Relaxed surfaces of Zr5NiSn3 (P63/mcm)

Miller indices refer to the conventional cell with roughly a = 8.7 Å, c = 5.9 Å. A slab's termination, or an adsorbate's site, needn't be the most stable one. Unless it was free, the lattice is the bulk crystal's, which may come from another functional.

A (10-10) slab (4 Ni, 12 Sn and 20 Zr atoms), relaxed in r2SCAN:
36
Lattice="5.8543 0 0 0 8.6401 0 0 0 28.3493" pbc="T T F"
Sn 1.464 2.586 7.497
Sn 4.391 6.055 7.497
Zr 0 0 8.039
Zr 2.927 0 8.039
Zr 4.391 3.183 8.375
Zr 1.464 5.458 8.375
Ni 0 4.32 10.151
Ni 2.927 4.32 10.151
Sn 4.391 0.998 10.453
Sn 1.464 7.642 10.453
Zr 1.464 2.175 10.55
Zr 4.391 6.465 10.55
Zr 4.391 3.315 12.278
Zr 1.464 5.325 12.278
Zr 0 0 12.902
Zr 2.927 0 12.902
Sn 1.464 2.607 13.432
Sn 4.391 6.033 13.432
Sn 4.391 1.713 14.918
Sn 1.464 6.927 14.918
Zr 0 4.32 15.447
Zr 2.927 4.32 15.447
Zr 1.464 1.005 16.072
Zr 4.391 7.635 16.072
Zr 4.391 2.145 17.799
Zr 1.464 6.495 17.799
Sn 1.464 3.322 17.896
Sn 4.391 5.318 17.896
Ni 0 0 18.198
Ni 2.927 0 18.198
Zr 1.464 1.138 19.974
Zr 4.391 7.503 19.974
Zr 0 4.32 20.31
Zr 2.927 4.32 20.31
Sn 4.391 1.735 20.853
Sn 1.464 6.906 20.853

A (10-10) slab with NiSn5Zr3 beyond the crystal's formula (8 Ni, 26 Sn and 38 Zr atoms), relaxed in r2SCAN:
72
Lattice="8.6401 0 0 0 11.7086 0 0 0 28.3493" pbc="T T F"
Sn 2.57 4.262 7.539
Sn 6.07 7.446 7.539
Sn 5.826 1.709 7.601
Sn 2.814 10 7.601
Sn 0 0 7.663
Zr 0 5.854 7.997
Zr 8.578 2.948 8.127
Zr 0.062 8.761 8.127
Zr 2.956 1.292 8.259
Zr 5.684 10.417 8.259
Zr 5.478 4.559 8.445
Zr 3.162 7.15 8.445
Ni 4.253 2.768 9.922
Ni 4.388 8.941 9.922
Ni 4.32 0 10.038
Ni 4.32 5.854 10.288
Sn 0.961 1.415 10.478
Sn 7.65 4.458 10.486
Sn 0.99 7.25 10.486
Sn 7.679 10.293 10.478
Zr 6.437 1.525 10.582
Zr 2.173 4.331 10.553
Zr 6.467 7.377 10.553
Zr 2.203 10.184 10.582
Zr 3.336 1.46 12.227
Zr 5.305 10.249 12.227
Zr 5.32 4.391 12.268
Zr 3.32 7.318 12.268
Zr 0 0 12.914
Zr 8.639 2.927 12.892
Zr 0 5.854 12.947
Zr 0.001 8.782 12.892
Sn 6.035 1.466 13.449
Sn 2.605 4.378 13.43
Sn 6.035 7.331 13.43
Sn 2.605 10.242 13.449
Sn 1.715 1.466 14.9
Sn 6.925 4.378 14.92
Sn 1.715 7.331 14.92
Sn 6.925 10.242 14.9
Zr 4.32 0 15.436
Zr 4.32 5.854 15.402
Zr 4.319 2.927 15.457
Zr 4.321 8.782 15.457
Zr 7.656 1.46 16.123
Zr 1 4.391 16.081
Zr 7.64 7.318 16.081
Zr 0.984 10.249 16.123
Zr 2.117 1.525 17.767
Zr 6.493 4.331 17.796
Zr 2.147 7.377 17.796
Zr 6.523 10.184 17.767
Sn 5.281 1.415 17.871
Sn 3.33 4.458 17.864
Sn 5.31 7.25 17.864
Sn 3.359 10.293 17.871
Ni 0 5.854 18.061
Ni 0 0 18.311
Ni 8.573 2.768 18.427
Ni 0.067 8.941 18.427
Zr 1.158 4.559 19.905
Zr 7.482 7.15 19.905
Zr 7.276 1.292 20.09
Zr 1.364 10.417 20.09
Zr 4.258 2.948 20.222
Zr 4.382 8.761 20.222
Zr 4.32 5.854 20.352
Sn 4.32 0 20.686
Sn 1.506 1.709 20.748
Sn 7.134 10 20.748
Sn 6.89 4.262 20.81
Sn 1.75 7.446 20.81

A (10-10) slab with Sn12Zr20 beyond the crystal's formula (8 Ni, 36 Sn and 60 Zr atoms), relaxed in r2SCAN:
104
Lattice="10.4366 0 0 3.8689 9.6931 0 0 0 35.8318" pbc="T T F"
Sn 2.803 0.254 7.499
Sn 10.073 4.92 7.494
Sn 4.116 4.554 7.561
Sn 11.161 9.326 7.659
Zr 7.095 4.779 8.034
Zr 5.428 7.237 8.035
Zr 8.712 2.307 8.091
Zr 14.172 9.656 8.091
Zr 8.752 7.687 8.254
Zr 1.807 2.989 8.6
Zr 5.115 1.814 8.718
Zr 12.374 6.496 8.718
Ni 10.527 7.405 10.11
Ni 9.135 9.451 10.105
Zr 2.671 0.031 10.5
Sn 10.431 1.762 10.505
Sn 7.15 3.103 10.494
Zr 4.501 4.817 10.512
Zr 9.815 4.892 10.495
Sn 7.101 6.579 10.462
Sn 3.89 7.913 10.493
Zr 7.855 0.02 10.628
Zr 5.254 1.745 12.267
Zr 1.917 3.067 12.259
Zr 12.367 6.66 12.274
Zr 9.067 7.912 12.301
Zr 8.782 2.42 12.947
Zr 7.158 4.858 12.942
Zr 5.522 7.27 12.942
Zr 14.297 9.679 12.948
Sn 2.987 0.272 13.384
Sn 4.148 4.579 13.369
Sn 10.155 5.097 13.378
Sn 11.312 9.433 13.453
Sn 11.039 2.174 14.948
Sn 6.546 2.676 14.951
Sn 7.742 7.016 14.98
Sn 3.272 7.512 14.964
Zr 5.204 0.002 15.436
Zr 3.575 2.43 15.434
Zr 1.937 4.841 15.43
Zr 10.724 7.253 15.433
Zr 8.729 0.622 16.045
Zr 8.867 4.236 16.013
Zr 5.432 5.437 16.009
Zr 5.584 9.091 16.027
Ni 0 0 17.916
Sn 3.62 0.69 17.92
Zr 0.981 2.426 17.908
Zr 6.18 2.413 17.904
Ni 8.79 2.464 17.932
Sn 3.535 4.169 17.918
Ni 7.153 4.847 17.916
Sn 10.77 5.524 17.914
Ni 5.515 7.23 17.9
Zr 8.126 7.28 17.928
Zr 13.325 7.267 17.924
Sn 10.686 9.003 17.912
Zr 8.722 0.602 19.805
Zr 8.873 4.256 19.823
Zr 5.439 5.457 19.819
Zr 5.576 9.071 19.787
Zr 3.581 2.44 20.399
Zr 12.368 4.852 20.402
Zr 10.731 7.263 20.398
Zr 9.101 9.691 20.396
Sn 11.033 2.181 20.868
Sn 6.563 2.677 20.851
Sn 7.76 7.017 20.881
Sn 3.266 7.519 20.884
Sn 2.994 0.26 22.379
Sn 11.318 9.421 22.448
Sn 4.15 4.596 22.454
Sn 10.157 5.114 22.463
Zr 0.008 0.014 22.884
Zr 8.784 2.423 22.89
Zr 7.148 4.835 22.89
Zr 5.524 7.273 22.885
Zr 5.238 1.781 23.531
Zr 1.939 3.033 23.558
Zr 12.388 6.626 23.572
Zr 9.052 7.948 23.564
Zr 6.451 9.673 25.204
Sn 10.416 1.78 25.338
Zr 4.49 4.801 25.337
Zr 9.805 4.876 25.32
Sn 7.155 6.59 25.338
Sn 3.875 7.931 25.327
Zr 11.635 9.662 25.331
Sn 7.204 3.114 25.37
Ni 5.17 0.242 25.727
Ni 3.779 2.288 25.722
Zr 1.932 3.197 27.114
Zr 9.19 7.879 27.113
Zr 12.498 6.704 27.231
Zr 5.553 2.006 27.578
Zr 0.134 0.037 27.741
Zr 5.594 7.386 27.74
Zr 8.878 2.456 27.797
Zr 7.211 4.914 27.797
Sn 3.145 0.367 28.173
Sn 4.233 4.773 28.338
Sn 10.19 5.139 28.27
Sn 11.503 9.439 28.333

A (10-10) slab with Sn8Zr12 beyond the crystal's formula (2 Ni, 14 Sn and 22 Zr atoms), relaxed in r2SCAN:
38
Lattice="5.8543 0 0 0 8.6401 0 0 0 29.965" pbc="T T F"
Sn 1.464 3.339 7.47
Sn 4.391 5.301 7.47
Zr 4.391 2.248 7.72
Zr 1.464 6.392 7.72
Zr 1.464 1.057 9.333
Zr 4.391 7.583 9.333
Zr 0 4.32 9.977
Zr 2.927 4.32 9.977
Sn 4.391 1.659 10.471
Sn 1.464 6.981 10.471
Sn 1.464 2.612 12.021
Sn 4.391 6.028 12.021
Zr 0 0 12.506
Zr 2.927 0 12.506
Zr 4.391 3.23 13.099
Zr 1.464 5.41 13.099
Sn 4.391 0.935 14.983
Zr 1.464 2.148 14.983
Ni 0 4.32 14.983
Ni 2.927 4.32 14.983
Zr 4.391 6.492 14.983
Sn 1.464 7.705 14.983
Zr 4.391 3.23 16.866
Zr 1.464 5.41 16.866
Zr 0 0 17.459
Zr 2.927 0 17.459
Sn 1.464 2.612 17.944
Sn 4.391 6.028 17.944
Sn 4.391 1.659 19.495
Sn 1.464 6.981 19.495
Zr 0 4.32 19.988
Zr 2.927 4.32 19.988
Zr 1.464 1.057 20.632
Zr 4.391 7.583 20.632
Zr 4.391 2.248 22.245
Zr 1.464 6.392 22.245
Sn 1.464 3.339 22.495
Sn 4.391 5.301 22.495
